Relaxed structures from a DFT study of these cases:
- an N vacancy with added 2 H near the interface of SiO2 on GaN(1-100)
- an N vacancy near the interface of SiO2 on GaN(1-100)

They can include metastable forms and reference structures, such as a clean host or a free molecule. Learned potentials proposed many of the starting structures, and made any amorphous part.

A periodic cell (Ga80H6N79O70Si35, charge +1), relaxed in r2SCAN:
270
Lattice="12.7344 0 0 0 10.3688 0 -0.7418 0.9081 25.2844" pbc="T T T"
N 10.889 4.688 0.426
Ga 10.905 2.714 0.593
N 4.567 4.829 0.625
Ga 10.93 7.922 0.649
Ga 1.39 8.031 0.61
N 10.85 9.875 0.641
N 1.462 10.021 0.606
Ga 1.403 2.784 0.689
N 7.708 4.594 0.698
N 1.393 4.736 0.674
Ga 7.739 8.004 0.683
Ga 4.591 2.872 0.803
Ga 4.548 8.049 0.798
N 4.618 10.003 0.826
N 7.695 9.975 0.9
Ga 7.732 2.686 0.952
Ga 12.518 0.225 1.493
Ga 9.332 5.349 1.546
Ga 12.48 5.411 1.473
N 12.511 2.175 1.578
Ga 6.168 5.414 1.648
Ga 2.967 5.468 1.595
N 9.339 7.298 1.625
N 12.545 7.363 1.589
Ga 9.346 0.197 1.719
Ga 2.985 0.271 1.693
N 9.407 2.141 1.729
N 2.981 2.222 1.689
N 2.92 7.409 1.673
N 6.16 7.358 1.677
Ga 6.146 0.254 1.834
N 6.109 2.193 1.838
Ga 12.514 2.811 3.415
N 2.976 4.799 3.441
N 9.351 4.761 3.424
N 12.509 4.773 3.356
Ga 12.534 7.996 3.42
N 12.531 9.96 3.376
Ga 2.971 2.844 3.505
Ga 9.378 2.81 3.521
N 6.157 4.791 3.497
Ga 2.947 8.014 3.498
Ga 6.164 7.988 3.511
Ga 9.354 7.958 3.458
N 9.356 9.916 3.525
N 2.972 9.971 3.505
Ga 6.153 2.842 3.609
N 6.154 9.937 3.611
Ga 1.357 5.418 4.339
Ga 10.95 5.408 4.346
Ga 1.357 0.24 4.366
Ga 7.776 0.218 4.449
Ga 10.967 0.212 4.376
N 1.36 2.195 4.386
N 10.967 2.169 4.419
Ga 4.553 5.432 4.402
Ga 7.774 5.41 4.391
N 1.36 7.369 4.41
N 4.548 7.377 4.42
N 7.766 7.354 4.416
N 10.96 7.357 4.387
Ga 4.548 0.238 4.455
N 4.542 2.192 4.466
N 7.781 2.177 4.455
Ga 1.37 2.827 6.219
Ga 10.951 2.821 6.238
N 1.372 4.782 6.201
N 7.775 4.776 6.244
N 10.948 4.776 6.209
Ga 1.381 8.01 6.235
Ga 7.765 8.002 6.243
Ga 10.962 8 6.221
N 1.377 9.966 6.216
N 10.959 9.954 6.226
Ga 4.564 2.834 6.276
Ga 7.779 2.823 6.273
N 4.569 4.787 6.251
Ga 4.565 8.01 6.252
N 4.56 9.96 6.279
N 7.771 9.953 6.279
Ga -0.206 5.418 7.148
Ga 2.959 5.422 7.14
N 9.369 7.362 7.145
N -0.206 2.184 7.171
N 2.958 2.19 7.155
N 6.175 2.189 7.174
N 9.37 2.187 7.198
Ga 6.178 5.42 7.154
Ga 9.372 5.411 7.16
N -0.189 7.37 7.192
N 2.969 7.374 7.181
N 6.162 7.371 7.17
Ga -0.198 10.598 7.15
Ga 2.96 10.606 7.152
Ga 6.166 10.601 7.161
Ga 9.373 10.6 7.155
Ga -0.211 2.833 8.988
Ga 2.975 2.833 8.97
Ga 6.186 2.836 8.995
Ga 9.361 2.83 9.032
N -0.207 4.787 9.008
N 2.961 4.788 8.991
N 6.189 4.79 9.008
N 9.381 4.779 9.024
Ga -0.171 8.009 9.026
Ga 2.994 8.022 9.009
Ga 6.168 8.013 8.999
Ga 9.369 8.013 8.957
N -0.195 9.959 8.995
N 2.972 9.968 8.989
N 6.17 9.962 8.993
N 9.37 9.969 8.998
N 1.382 2.182 9.88
N 4.581 2.185 9.87
Ga 1.376 5.433 9.929
Ga 4.571 5.436 9.876
Ga 7.791 5.405 9.941
N 7.786 7.359 9.876
N 10.948 7.354 9.903
Ga 1.391 10.59 9.914
Ga 4.571 10.596 9.896
Ga 7.76 10.619 9.887
Ga 10.961 10.619 9.906
N 7.761 2.206 9.967
N 10.953 2.207 9.975
Ga 10.959 5.403 9.978
N 1.44 7.379 10.014
N 4.57 7.387 9.966
Ga 1.388 2.828 11.668
Ga 4.575 2.847 11.661
N 4.57 4.807 11.693
Ga 7.804 8.031 11.659
Ga 10.919 8.044 11.677
N 1.415 9.933 11.744
N 4.559 9.963 11.722
N 7.751 9.975 11.701
N 10.948 9.957 11.731
Ga 7.742 2.833 11.817
Ga 10.977 2.806 11.825
N 1.348 4.831 11.777
N 7.821 4.778 11.813
Ga 4.611 8.03 11.81
N 10.969 4.8 11.88
Ga 1.523 8.039 11.86
H -0.216 7.562 12.147
N 2.981 2.229 12.536
Ga 6.17 5.384 12.645
N 6.267 7.338 12.611
Ga 9.337 10.578 12.638
N -0.133 2.032 12.654
N 9.357 2.144 12.682
N 6.113 2.155 12.719
Ga 3.005 5.396 12.681
N 9.388 7.406 12.676
Ga -0.188 10.411 12.719
Ga 2.994 10.617 12.708
Ga 6.153 10.557 12.671
Ga 9.366 5.421 12.849
Ga -0.18 5.171 12.926
N 3.086 7.386 13.052
H 9.363 2.432 13.664
Si 2.924 2.839 14.19
O 2.81 4.432 14.192
O 5.992 4.447 14.188
O -0.175 9.246 14.175
O 6.108 9.547 14.196
O 9.27 9.738 14.23
H 2.889 10.264 14.174
Si 0.083 2.53 14.316
Si 5.799 2.867 14.321
O 0.174 6.631 14.282
Si 6.362 7.971 14.258
Si 9.25 8.143 14.295
O -0.219 4.092 14.384
O 9.494 5.029 14.625
O 1.589 2.168 14.821
O 4.324 2.379 14.834
Si 3.588 7.568 14.843
H 0.724 6.13 14.915
O 5.15 7.111 14.925
O 7.823 7.589 14.876
O 11.753 1.629 15.133
O 10.561 7.631 15.076
Si 12.147 7.994 15.094
O 6.77 2.207 15.387
O 2.666 6.578 15.744
O 3.665 8.985 15.665
Si 9.447 4.661 16.195
O 10.425 3.406 16.483
Si 11.387 2.148 16.629
O 7.98 4.145 16.605
Si 7.298 2.713 16.828
O 8.216 1.446 17.154
O 0.047 2.599 17.3
O 9.822 5.792 17.296
Si 3.845 9.217 17.283
Si 2.597 6.519 17.4
Si -0.13 7.863 17.401
O 10.739 0.955 17.488
O 0.321 9.398 17.641
O 1.026 6.748 17.726
O 2.77 10.367 17.666
O 3.493 7.758 17.91
O 6.247 2.97 18.004
O 5.244 9.611 18.009
O 3.197 5.182 18.06
Si 9.299 1.022 18.232
O 11.346 7.535 18.357
Si 1.446 10.096 18.563
Si 10.087 6.562 18.696
O 8.962 9.951 18.792
Si 0.399 2.541 18.88
O 8.793 7.431 19.143
O 4.061 2.887 19.225
O 1.514 3.619 19.181
O 0.922 1.067 19.255
Si 3.018 4.111 19.284
O 9.316 2.187 19.358
Si 5.642 2.614 19.451
Si 5.573 9.885 19.608
O 11.839 2.931 19.729
O 1.807 9.006 19.669
O 5.944 1.074 19.797
Si 8.478 8.849 19.853
O 10.44 5.63 19.991
O 6.873 9.019 20.081
Si 10.519 2.356 20.437
O 4.253 9.617 20.526
O 6.275 3.485 20.67
O 3.183 4.724 20.754
Si 2.88 8.797 20.846
O 10.849 0.866 20.936
O 3.3 7.263 20.886
O 8.152 5.305 21.16
O 5.498 5.911 21.224
O 9.392 9.036 21.199
Si 9.749 5.059 21.354
O 10.042 3.467 21.497
Si 6.656 4.809 21.521
Si 3.897 5.933 21.511
O 12.031 8.961 21.777
Si 10.674 9.866 21.784
O 2.023 9.148 22.152
O 10.349 5.724 22.734
Si 0.544 9.277 22.802
O 6.651 4.663 23.145
O 3.482 5.809 23.082
O 0.284 10.865 23.13
O 10.499 10.396 23.295
O 2.62 0.879 23.842
O 8.203 11.045 23.818
O 8.261 6.564 23.936
O 5.422 11.071 23.886
Si 9.867 6.442 24.114
O 5.626 6.813 24.14
Si 6.883 5.826 24.244
O 0.523 8.411 24.162
Si 9.74 1.021 24.279
Si 1.087 1.278 24.264
O 10.099 2.584 24.363
O 0.784 2.843 24.37
Si 4.032 6.619 24.36
O 10.421 7.909 24.367
Si 6.855 1.17 24.543
Si 4.022 1.295 24.498
O 4.066 2.891 24.544
O 3.467 8.1 24.513
H 7.062 8.715 24.461
O 6.952 2.743 24.666
H 0.682 5.983 24.992

A periodic cell (Ga80H6N79O70Si35, net moment 1 μB), relaxed in r2SCAN:
270
Lattice="12.7344 0 0 0 10.3688 0 -0.7418 0.9081 25.2844" pbc="T T T"
N 10.888 4.701 0.437
Ga 10.907 2.727 0.597
N 4.571 4.845 0.624
Ga 10.933 7.933 0.648
Ga 1.394 8.044 0.616
N 10.855 9.886 0.639
N 1.467 10.033 0.6
Ga 1.405 2.797 0.681
N 7.709 4.614 0.703
N 1.394 4.75 0.669
Ga 7.742 8.018 0.686
Ga 4.595 2.888 0.799
Ga 4.55 8.066 0.801
N 4.624 10.02 0.822
Ga 7.736 2.702 0.946
N 7.701 9.987 0.898
Ga 12.522 0.238 1.492
Ga 12.482 5.425 1.478
N 12.515 2.189 1.573
Ga 9.334 5.365 1.555
Ga 2.968 5.483 1.594
N 9.343 7.313 1.625
N 12.548 7.377 1.589
Ga 9.351 0.212 1.718
Ga 2.988 0.287 1.69
N 2.983 2.238 1.679
N 9.408 2.156 1.728
Ga 6.168 5.432 1.652
N 2.924 7.425 1.675
N 6.162 7.375 1.676
Ga 6.151 0.271 1.832
N 6.114 2.21 1.83
Ga 12.514 2.827 3.414
N 2.974 4.815 3.434
N 9.349 4.778 3.424
N 12.507 4.789 3.353
Ga 12.531 8.011 3.423
N 12.529 9.975 3.371
Ga 9.376 2.826 3.522
Ga 2.97 2.859 3.5
N 6.156 4.807 3.492
Ga 2.944 8.03 3.502
Ga 6.161 8.006 3.513
Ga 9.352 7.976 3.462
N 9.354 9.933 3.521
N 2.968 9.987 3.497
Ga 6.153 2.858 3.604
N 6.151 9.954 3.604
Ga 1.355 5.434 4.339
Ga 10.948 5.426 4.349
Ga 7.772 0.236 4.446
Ga 10.965 0.229 4.377
Ga 1.353 0.254 4.367
N 1.36 2.21 4.377
N 7.779 2.195 4.447
N 10.966 2.186 4.412
Ga 4.552 5.449 4.398
Ga 7.771 5.429 4.392
N 1.356 7.385 4.408
N 4.546 7.393 4.417
N 7.762 7.373 4.412
N 10.957 7.374 4.385
Ga 4.543 0.255 4.452
N 4.541 2.208 4.453
Ga 1.366 2.841 6.216
Ga 10.947 2.84 6.237
N 1.368 4.796 6.191
N 4.57 4.802 6.236
N 7.77 4.796 6.235
N 10.941 4.795 6.202
Ga 1.37 8.023 6.244
Ga 7.755 8.022 6.246
Ga 10.953 8.017 6.229
N 1.367 9.979 6.208
N 10.95 9.972 6.219
Ga 4.56 2.85 6.269
Ga 7.773 2.843 6.27
Ga 4.556 8.025 6.256
N 4.55 9.975 6.266
N 7.76 9.973 6.268
N 2.957 2.199 7.137
Ga 2.959 5.436 7.13
Ga 12.523 5.436 7.147
N 9.356 7.386 7.141
Ga 9.362 10.622 7.149
N -0.211 2.198 7.157
N 6.169 2.207 7.163
N 9.363 2.209 7.186
Ga 6.174 5.439 7.152
Ga 9.364 5.436 7.159
N -0.201 7.387 7.193
N 2.962 7.386 7.176
N 6.154 7.389 7.169
Ga -0.207 10.611 7.154
Ga 2.95 10.615 7.151
Ga 6.153 10.619 7.155
Ga -0.213 2.848 8.981
Ga 2.973 2.837 8.96
Ga 6.178 2.858 8.99
Ga 9.353 2.861 9.024
N -0.214 4.802 8.992
N 2.973 4.791 8.96
N 6.191 4.81 8.996
N 9.368 4.806 9.008
Ga 2.971 8.022 9.023
Ga 6.149 8.03 9.01
Ga 9.352 8.042 8.966
N -0.219 9.969 8.988
N 2.958 9.967 8.976
N 6.146 9.98 8.976
N 9.345 9.999 8.98
Ga -0.196 8.016 9.051
N 1.382 2.157 9.842
N 4.578 2.193 9.859
Ga 1.387 5.433 9.902
Ga 4.571 5.446 9.871
Ga 7.787 5.437 9.945
N 7.769 7.389 9.884
N 10.912 7.385 9.909
Ga 1.375 10.569 9.915
Ga 4.548 10.602 9.894
Ga 7.733 10.649 9.869
Ga 10.935 10.649 9.895
N 7.752 2.238 9.957
N 10.946 2.24 9.952
Ga 10.946 5.44 9.968
N 1.418 7.381 10.012
N 4.554 7.396 9.97
Ga 1.415 2.796 11.631
Ga 4.577 2.852 11.659
N 1.424 4.738 11.69
N 4.593 4.807 11.675
Ga 7.784 8.068 11.677
Ga 10.942 8.083 11.741
N 1.386 9.91 11.744
N 4.529 9.968 11.709
N 7.703 10.011 11.667
N 10.885 10.036 11.711
Ga 7.737 2.886 11.812
Ga 10.981 2.858 11.805
N 7.835 4.829 11.814
N 10.972 4.846 11.848
Ga 4.58 8.034 11.834
Ga 1.441 7.992 11.914
N 2.993 2.201 12.53
N -0.128 2.066 12.622
Ga 3.013 5.406 12.65
Ga 6.173 5.409 12.649
N 6.245 7.36 12.617
Ga 9.286 10.652 12.585
N 6.12 2.172 12.72
N 9.353 2.214 12.658
H 0.533 6.878 12.708
Ga -0.228 10.432 12.682
Ga 2.967 10.592 12.717
Ga 6.121 10.575 12.657
Ga -0.1 5.258 12.79
N 9.328 7.503 12.753
Ga 9.389 5.515 12.859
N 3.125 7.368 13.088
H 9.358 2.48 13.645
H 11.762 6.766 13.841
O -0.247 9.194 14.094
Si 2.942 2.851 14.168
O 2.889 4.441 14.157
O 6.017 4.451 14.184
O 5.99 9.567 14.176
O 9.044 9.894 14.193
H 2.85 10.246 14.185
Si 0.096 2.642 14.26
Si 5.805 2.876 14.326
O -0.178 4.218 14.284
Si 6.287 7.997 14.262
Si 9.101 8.305 14.35
O 9.466 5.152 14.649
O 1.581 2.243 14.804
O 4.331 2.372 14.829
Si 11.855 7.908 14.817
Si 3.578 7.496 14.883
O 7.722 7.681 14.942
O 5.151 7.078 14.955
O 11.768 1.733 15.079
O 10.329 8.001 15.34
O 6.76 2.23 15.421
O 3.654 8.934 15.684
O 2.746 6.503 15.859
O -0.058 7.286 16.031
Si 9.418 4.711 16.193
O 10.355 3.415 16.416
Si 11.372 2.208 16.575
O 7.953 4.191 16.622
Si 7.298 2.744 16.852
O 8.219 1.479 17.192
O -0.013 2.725 17.284
O 9.845 5.782 17.332
Si 3.892 9.185 17.285
O 10.761 0.979 17.416
Si 2.764 6.447 17.501
Si 0.066 7.611 17.611
O 0.392 9.198 17.648
O 2.797 10.323 17.662
O 3.636 7.73 17.966
O 5.286 9.644 17.999
O 6.268 2.982 18.058
O 3.423 5.113 18.134
O 1.263 6.627 18.085
Si 9.348 1.036 18.212
O 11.49 7.368 18.5
Si 1.455 10.037 18.519
Si 10.146 6.503 18.743
Si 0.416 2.546 18.829
O 9.031 9.966 18.794
O 0.846 1.022 19.1
O 1.61 3.542 19.105
O 8.892 7.432 19.171
O 9.417 2.197 19.343
O 4.113 2.796 19.348
Si 3.096 4.044 19.321
Si 5.704 2.568 19.505
Si 5.633 9.857 19.598
O 1.846 9.051 19.709
O 6.043 1.032 19.827
O 11.935 2.947 19.793
Si 8.546 8.854 19.845
O 10.435 5.54 20.028
O 6.934 8.98 20.05
Si 10.595 2.349 20.447
O 4.323 9.576 20.535
O 6.327 3.429 20.737
O 3.162 4.679 20.796
O 10.922 0.854 20.93
O 3.312 7.238 20.883
Si 2.93 8.787 20.854
O 8.162 5.271 21.213
O 5.493 5.858 21.222
O 9.43 9.054 21.21
Si 9.755 5.002 21.398
O 10.067 3.414 21.536
Si 3.891 5.903 21.515
Si 6.662 4.78 21.558
O 12.069 8.948 21.793
Si 10.721 9.87 21.791
O 2.078 9.129 22.175
O 10.357 5.69 22.768
Si 0.59 9.269 22.805
O 3.488 5.814 23.094
O 0.318 10.858 23.119
O 6.635 4.673 23.183
O 10.527 10.416 23.295
O 2.634 0.901 23.839
O 8.216 11.046 23.815
O 8.266 6.576 23.936
O 5.434 11.086 23.883
Si 9.87 6.445 24.126
O 5.63 6.841 24.141
O 0.548 8.412 24.171
Si 9.752 1.032 24.277
Si 1.097 1.287 24.259
Si 6.884 5.851 24.257
O 10.102 2.596 24.367
O 0.783 2.85 24.362
Si 4.037 6.637 24.363
O 10.427 7.913 24.366
Si 6.869 1.177 24.541
Si 4.035 1.312 24.497
O 4.083 2.908 24.54
O 3.471 8.116 24.516
H 7.07 8.731 24.463
O 6.977 2.749 24.665
H 0.681 6.004 24.989

A periodic cell (Ga80H6N79O70Si35, net moment 1 μB), relaxed in r2SCAN:
270
Lattice="12.7344 0 0 0 10.3688 0 -0.7418 0.9081 25.2844" pbc="T T T"
N 10.881 4.708 0.423
Ga 10.902 2.734 0.588
N 4.566 4.859 0.625
Ga 10.93 7.941 0.636
Ga 1.391 8.057 0.608
N 10.849 9.896 0.637
N 1.462 10.046 0.593
Ga 1.4 2.809 0.677
N 7.699 4.63 0.694
N 1.39 4.763 0.665
Ga 7.733 8.031 0.676
Ga 4.589 2.902 0.799
Ga 4.545 8.078 0.792
N 4.619 10.033 0.816
Ga 7.728 2.717 0.942
N 7.695 10 0.89
Ga 12.517 0.252 1.488
Ga 9.327 5.378 1.546
Ga 12.476 5.437 1.47
N 12.509 2.202 1.569
Ga 2.962 5.498 1.594
N 9.334 7.326 1.609
N 12.544 7.389 1.579
Ga 9.343 0.225 1.713
Ga 2.984 0.301 1.686
N 9.402 2.17 1.722
N 2.978 2.252 1.679
Ga 6.16 5.446 1.652
N 2.92 7.439 1.668
N 6.155 7.389 1.669
Ga 6.146 0.285 1.827
N 6.108 2.225 1.829
N 12.501 4.805 3.348
Ga 12.509 2.844 3.411
N 2.968 4.831 3.434
N 9.34 4.794 3.417
Ga 9.341 7.991 3.447
Ga 12.527 8.027 3.413
N 12.525 9.992 3.367
Ga 9.369 2.842 3.517
Ga 2.964 2.876 3.501
N 6.147 4.823 3.493
Ga 2.942 8.047 3.495
Ga 6.154 8.022 3.505
N 9.345 9.949 3.516
N 2.966 10.005 3.494
Ga 6.146 2.874 3.604
N 6.146 9.971 3.599
Ga 10.94 5.442 4.342
Ga 1.349 5.452 4.34
Ga 10.958 0.248 4.368
Ga 1.351 0.274 4.363
Ga 7.765 0.253 4.445
N 1.354 2.23 4.378
N 7.772 2.212 4.448
N 10.959 2.204 4.408
Ga 7.762 5.445 4.392
Ga 4.543 5.466 4.404
N 1.354 7.404 4.397
N 4.542 7.411 4.411
N 7.752 7.389 4.404
N 10.946 7.391 4.364
Ga 4.541 0.274 4.452
N 4.535 2.227 4.458
Ga 1.363 2.866 6.219
Ga 10.939 2.861 6.235
N 1.362 4.821 6.195
N 4.555 4.823 6.245
N 7.756 4.814 6.236
N 10.933 4.815 6.198
Ga 1.373 8.045 6.231
Ga 7.74 8.039 6.238
Ga 10.939 8.037 6.201
N 1.37 10.003 6.205
N 10.943 9.994 6.211
Ga 4.553 2.871 6.276
Ga 7.764 2.861 6.273
Ga 4.553 8.045 6.25
N 4.552 9.997 6.268
N 7.751 9.991 6.269
Ga -0.21 0.272 7.136
Ga 9.355 0.274 7.144
Ga 12.514 5.459 7.148
N 9.344 7.402 7.116
N 12.519 7.409 7.145
Ga 2.955 0.274 7.151
Ga 6.151 0.268 7.17
N 2.95 2.228 7.151
N 6.163 2.226 7.172
N 9.357 2.228 7.188
N 12.518 2.226 7.157
Ga 2.947 5.461 7.152
Ga 6.159 5.457 7.161
Ga 9.355 5.451 7.157
N 2.965 7.412 7.168
N 6.144 7.41 7.174
Ga 9.331 8.053 8.932
Ga -0.22 2.883 8.983
Ga 2.969 2.874 8.977
Ga 6.168 2.874 9.003
Ga 9.346 2.88 9.029
N -0.225 4.83 8.997
N 2.948 4.826 8.994
N 6.166 4.828 9.003
N 9.357 4.824 9.01
Ga 6.133 8.046 9.022
Ga -0.205 8.052 8.981
Ga 2.979 8.053 9.016
N -0.212 10.009 8.971
N 2.972 10.004 8.978
N 6.152 9.998 8.997
N 9.344 10.013 8.977
N 10.905 7.4 9.836
N 1.372 2.229 9.871
N 4.571 2.212 9.878
Ga 7.768 5.446 9.941
Ga 1.353 5.48 9.949
Ga 4.551 5.473 9.904
N 1.39 7.42 9.907
N 7.76 7.402 9.873
Ga 1.389 10.637 9.887
Ga 4.556 10.62 9.923
Ga 7.743 10.66 9.89
Ga 10.936 10.682 9.865
N 7.749 2.246 9.963
N 10.94 2.263 9.96
Ga 10.941 5.449 9.98
N 4.546 7.425 10.011
Ga 10.877 8.098 11.613
Ga 1.391 2.913 11.665
Ga 4.567 2.882 11.677
N 4.564 4.83 11.707
Ga 7.791 8.072 11.666
N 1.421 9.956 11.697
N 4.553 9.979 11.747
N 7.747 10.021 11.704
N 10.912 10.03 11.683
Ga 7.733 2.881 11.82
Ga 10.982 2.9 11.819
N 7.798 4.82 11.8
N 1.326 4.885 11.799
Ga 1.415 8.006 11.816
N 10.965 4.858 11.867
Ga 4.607 8.036 11.916
H -0.342 7.745 12.073
N 2.971 2.235 12.532
Ga -0.19 10.486 12.541
N -0.132 2.073 12.623
N 9.373 7.462 12.646
Ga 9.332 10.649 12.626
N 6.118 2.182 12.735
N 9.359 2.21 12.678
Ga 6.158 5.423 12.671
Ga 2.987 5.471 12.724
N 6.309 7.373 12.67
Ga 2.972 10.615 12.717
Ga 6.145 10.587 12.683
Ga 9.358 5.471 12.814
Ga -0.202 5.423 13.037
N 3.348 7.317 13.262
H 9.361 2.504 13.659
O -0.104 9.04 14.136
Si 2.93 2.857 14.179
O 2.824 4.437 14.191
O 5.991 4.461 14.205
O 6.164 9.596 14.218
O 9.418 9.791 14.21
H 2.845 10.244 14.185
Si 0.093 2.582 14.282
Si 5.799 2.884 14.34
Si 6.46 8.024 14.314
Si 9.326 8.196 14.267
O -0.293 4.116 14.355
O 9.306 5.094 14.606
Si 12.149 7.367 14.561
O 1.586 2.209 14.82
O 4.323 2.376 14.832
O 7.93 7.705 14.922
Si 3.796 7.436 14.981
O 10.607 7.6 15.035
H -0.006 9.529 14.973
O 11.861 1.566 15.111
O 5.397 7.131 15.132
O 6.752 2.235 15.44
O 3.747 8.902 15.736
O 0.144 7.054 15.949
O 3.001 6.412 15.961
Si 9.345 4.627 16.142
O 10.197 3.244 16.173
Si 11.286 2.138 16.52
O 7.904 4.17 16.716
Si 7.241 2.716 16.901
O 10.692 0.882 17.332
O 8.14 1.443 17.268
O -0.24 2.825 17.333
O 9.904 5.646 17.283
Si 3.968 9.165 17.327
Si 0.182 7.466 17.516
O 0.513 9.062 17.482
Si 2.915 6.396 17.589
O 2.857 10.299 17.68
O 5.359 9.646 18.023
O 6.179 2.916 18.088
O 1.379 6.546 18.097
O 3.714 7.728 18.058
Si 9.34 1.026 18.216
O 3.55 5.075 18.271
O 11.573 7.252 18.365
Si 1.465 9.971 18.433
Si 10.198 6.444 18.662
Si 0.383 2.511 18.79
O 0.733 0.944 18.887
O 9.028 10 18.886
O 1.672 3.418 18.951
O 8.981 7.442 19.059
O 9.55 2.258 19.251
Si 3.098 3.968 19.38
O 4.118 2.73 19.519
Si 5.714 2.502 19.574
Si 5.673 9.8 19.633
O 1.813 9.049 19.689
Si 8.58 8.799 19.844
O 6.081 0.972 19.906
O 12.059 2.889 19.938
O 10.441 5.534 19.995
O 6.964 8.89 20.062
Si 10.632 2.352 20.458
O 4.331 9.496 20.519
O 6.401 3.377 20.761
Si 2.91 8.748 20.824
O 10.836 0.836 20.943
O 3.013 4.624 20.851
O 3.245 7.186 20.874
O 8.138 5.308 21.172
O 5.406 5.752 21.199
O 9.454 8.959 21.222
Si 9.733 5.017 21.364
O 10.04 3.426 21.506
Si 6.655 4.765 21.546
Si 3.808 5.845 21.522
O 12.076 8.956 21.785
Si 10.705 9.84 21.801
O 2.079 9.133 22.148
O 10.327 5.701 22.741
Si 0.598 9.281 22.794
O 3.445 5.806 23.11
O 0.318 10.871 23.106
O 6.661 4.686 23.171
O 10.518 10.394 23.305
O 2.63 0.913 23.831
O 8.212 11.06 23.808
O 8.257 6.607 23.936
O 5.429 11.103 23.875
Si 9.862 6.454 24.11
O 5.614 6.835 24.111
Si 6.88 5.866 24.247
O 0.558 8.428 24.161
Si 9.75 1.034 24.273
Si 1.093 1.299 24.251
O 10.108 2.597 24.357
O 0.779 2.862 24.358
Si 4.023 6.642 24.358
O 10.437 7.914 24.357
Si 6.864 1.192 24.534
Si 4.03 1.327 24.492
O 4.076 2.923 24.538
O 3.468 8.125 24.508
H 7.038 8.744 24.452
O 6.97 2.764 24.66
H 0.68 6.016 24.986
